Relaxed structures: LiSr2AgO4

In LiSr2AgO4, every Ag atom was replaced by Cu or Au. Each began in the structure of LiSr2AgO4, and the atoms and the lattice relaxed within its symmetry.

LiSr2AgO4 (P4/mmm), relaxed in LDA (VASP):
{"group": "P4/mmm", "cell": {"a": 5.617, "c": 3.337}, "sites": [["Ag", "1c", 0.5, 0.5, 0], ["Li", "1a", 0, 0, 0], ["O", "4j", 0.2508, 0.2508, 0], ["Sr", "2e", 0, 0.5, 0.5]]}

LiSr2AgO4 (P4/mmm), relaxed in vdW-DF2 (VASP):
{"group": "P4/mmm", "cell": {"a": 5.862, "c": 3.484}, "sites": [["Ag", "1c", 0.5, 0.5, 0], ["Li", "1a", 0, 0, 0], ["O", "4j", 0.2487, 0.2487, 0], ["Sr", "2e", 0, 0.5, 0.5]]}

LiSr2AgO4 (P4/mmm), relaxed in B3PW91 (VASP):
{"group": "P4/mmm", "cell": {"a": 5.725, "c": 3.414}, "sites": [["Ag", "1c", 0.5, 0.5, 0], ["Li", "1a", 0, 0, 0], ["O", "4j", 0.2529, 0.2529, 0], ["Sr", "2e", 0, 0.5, 0.5]]}

LiSr2AgO4 (P4/mmm), relaxed in vdW-DF-C09 (SIESTA):
{"group": "P4/mmm", "cell": {"a": 5.722, "c": 3.37}, "sites": [["Ag", "1c", 0.5, 0.5, 0], ["Li", "1a", 0, 0, 0], ["O", "4j", 0.25, 0.25, 0], ["Sr", "2e", 0, 0.5, 0.5]]}

LiSr2CuO4 (P4/mmm), relaxed in vdW-DF2 (VASP):
{"group": "P4/mmm", "cell": {"a": 5.679, "c": 3.508}, "sites": [["Cu", "1c", 0.5, 0.5, 0], ["Li", "1a", 0, 0, 0], ["O", "4j", 0.2593, 0.2593, 0], ["Sr", "2e", 0, 0.5, 0.5]]}

LiSr2CuO4 (P4/mmm), relaxed in HSE06 (VASP):
{"group": "P4/mmm", "cell": {"a": 5.543, "c": 3.425}, "sites": [["Cu", "1c", 0.5, 0.5, 0], ["Li", "1a", 0, 0, 0], ["O", "4j", 0.2632, 0.2632, 0], ["Sr", "2e", 0, 0.5, 0.5]]}

LiSr2CuO4 (P4/mmm), relaxed in B3PW91 (VASP):
{"group": "P4/mmm", "cell": {"a": 5.556, "c": 3.431}, "sites": [["Cu", "1c", 0.5, 0.5, 0], ["Li", "1a", 0, 0, 0], ["O", "4j", 0.2631, 0.2631, 0], ["Sr", "2e", 0, 0.5, 0.5]]}

LiSr2AuO4 (P4/mmm), relaxed in PBEsol (Quantum ESPRESSO):
{"group": "P4/mmm", "cell": {"a": 5.681, "c": 3.386}, "sites": [["Au", "1c", 0.5, 0.5, 0], ["Li", "1a", 0, 0, 0], ["O", "4j", 0.2498, 0.2498, 0], ["Sr", "2e", 0, 0.5, 0.5]]}

LiSr2AuO4 (P4/mmm), relaxed in LDA (VASP):
{"group": "P4/mmm", "cell": {"a": 5.627, "c": 3.35}, "sites": [["Au", "1c", 0.5, 0.5, 0], ["Li", "1a", 0, 0, 0], ["O", "4j", 0.2494, 0.2494, 0], ["Sr", "2e", 0, 0.5, 0.5]]}

LiSr2AuO4 (P4/mmm), relaxed in vdW-DF2 (VASP):
{"group": "P4/mmm", "cell": {"a": 5.863, "c": 3.504}, "sites": [["Au", "1c", 0.5, 0.5, 0], ["Li", "1a", 0, 0, 0], ["O", "4j", 0.2481, 0.2481, 0], ["Sr", "2e", 0, 0.5, 0.5]]}

LiSr2AuO4 (P4/mmm), relaxed in B3PW91 (VASP):
{"group": "P4/mmm", "cell": {"a": 5.728, "c": 3.433}, "sites": [["Au", "1c", 0.5, 0.5, 0], ["Li", "1a", 0, 0, 0], ["O", "4j", 0.2518, 0.2518, 0], ["Sr", "2e", 0, 0.5, 0.5]]}

LiSr2AuO4 (P4/mmm), relaxed in vdW-DF-C09 (SIESTA):
{"group": "P4/mmm", "cell": {"a": 5.723, "c": 3.382}, "sites": [["Au", "1c", 0.5, 0.5, 0], ["Li", "1a", 0, 0, 0], ["O", "4j", 0.2489, 0.2489, 0], ["Sr", "2e", 0, 0.5, 0.5]]}

LiSr2CuO4 (P4/mmm), held on the lattice of LiSr2AgO4, relaxed in PBEsol (Quantum ESPRESSO):
{"group": "P4/mmm", "cell": {"a": 5.682, "c": 3.37}, "sites": [["Cu", "1c", 0.5, 0.5, 0], ["Li", "1a", 0, 0, 0], ["O", "4j", 0.2652, 0.2652, 0], ["Sr", "2e", 0, 0.5, 0.5]]}

LiSr2CuO4 (P4/mmm), held on the lattice of LiSr2AgO4, relaxed in vdW-DF2 (VASP):
{"group": "P4/mmm", "cell": {"a": 5.862, "c": 3.484}, "sites": [["Cu", "1c", 0.5, 0.5, 0], ["Li", "1a", 0, 0, 0], ["O", "4j", 0.2626, 0.2626, 0], ["Sr", "2e", 0, 0.5, 0.5]]}

LiSr2CuO4 (P4/mmm), held on the lattice of LiSr2AgO4, relaxed in HSE06 (VASP):
{"group": "P4/mmm", "cell": {"a": 5.708, "c": 3.407}, "sites": [["Cu", "1c", 0.5, 0.5, 0], ["Li", "1a", 0, 0, 0], ["O", "4j", 0.2668, 0.2668, 0], ["Sr", "2e", 0, 0.5, 0.5]]}

LiSr2CuO4 (P4/mmm), held on the lattice of LiSr2AgO4, relaxed in B3PW91 (VASP):
{"group": "P4/mmm", "cell": {"a": 5.726, "c": 3.415}, "sites": [["Cu", "1c", 0.5, 0.5, 0], ["Li", "1a", 0, 0, 0], ["O", "4j", 0.2667, 0.2667, 0], ["Sr", "2e", 0, 0.5, 0.5]]}
